Relaxed point defects in Zr3C2N (P-3m1)

Each is one defect in a periodic cell, named by the atoms that it adds and removes. Nearby atoms may have rearranged, and its site needn't be the most stable one. Unless it was free, the lattice is the bulk crystal's, which may come from another functional.

One interstitial Si atom (C24N12SiZr36), relaxed in r2SCAN with the lattice free:
73
Lattice="-3.3228 -5.7552 8.1413 -6.6455 0 -8.1413 3.3228 -5.7552 -8.1413" pbc="T T T"
N -3.323 -5.791 -12.185
Zr -3.266 -7.645 -10.879
Zr -5.01 -4.817 -10.782
Zr -1.629 -4.811 -10.782
C -4.972 -6.705 -9.571
C -1.62 -6.713 -9.545
C -3.321 -3.838 -9.524
Zr -4.695 -8.474 -8.275
Zr 0 -5.759 -8.165
Zr -3.28 -5.714 -8.142
Zr -4.967 -2.936 -8.142
Zr -1.717 -2.864 -8.142
Si -6.644 -9.593 -7.368
C -5.086 -10.492 -6.762
C -6.644 -7.795 -6.762
C 1.767 -4.738 -6.762
C -3.277 -7.65 -6.737
C 0.028 -7.666 -6.742
C -4.984 -4.825 -6.743
C -1.635 -4.784 -6.743
C -6.645 -1.97 -6.737
C -3.345 -1.904 -6.743
Zr -3.292 -9.577 -5.465
Zr -4.961 -6.703 -5.47
Zr -1.638 -6.706 -5.46
Zr 1.662 -6.749 -5.465
Zr -6.647 -3.861 -5.46
Zr -3.321 -3.838 -5.455
Zr -0.021 -3.826 -5.47
Zr -4.982 -0.986 -5.47
Zr -6.644 -9.593 -4.969
N -3.327 -11.491 -4.078
N -1.653 -8.635 -4.077
N -6.659 -5.771 -4.078
N -3.314 -5.758 -4.103
N 0.022 -5.762 -4.078
N -4.988 -2.884 -4.103
N -1.662 -2.872 -4.103
N -4.952 -8.619 -4.044
N 1.634 -2.86 -4.044
Zr -1.667 -10.563 -2.689
Zr -0.004 -7.664 -2.689
Zr -3.374 -7.642 -2.737
Zr -8.293 -4.798 -2.689
Zr -4.983 -4.783 -2.708
Zr -1.673 -4.804 -2.708
Zr -0.001 -1.982 -2.737
Zr -3.309 -1.927 -2.708
Zr -6.647 -7.641 -2.641
C -3.336 -9.589 -1.43
C -8.301 -6.731 -1.43
C -5.004 -6.683 -1.403
C -1.676 -6.687 -1.437
C -0.016 -3.873 -1.403
C -6.611 -3.838 -1.437
C -3.321 -3.838 -1.424
C -1.677 -0.988 -1.437
C 0.002 -9.593 -1.249
Zr -1.943 -8.465 -0.133
Zr -0.003 -0.331 -0.133
Zr -6.641 -5.756 -0.024
Zr 0 -5.754 -0.024
Zr -3.363 -5.711 -0.019
Zr -4.922 -2.865 -0.019
Zr -1.678 -2.938 -0.019
C -3.365 -7.648 1.405
C -5.004 -4.778 1.399
C -1.666 -4.825 1.399
Zr -5.001 -6.702 2.681
Zr -1.689 -6.698 2.676
Zr -3.321 -3.838 2.685
N -3.324 -5.75 4.064
N -1.664 -2.884 4.064
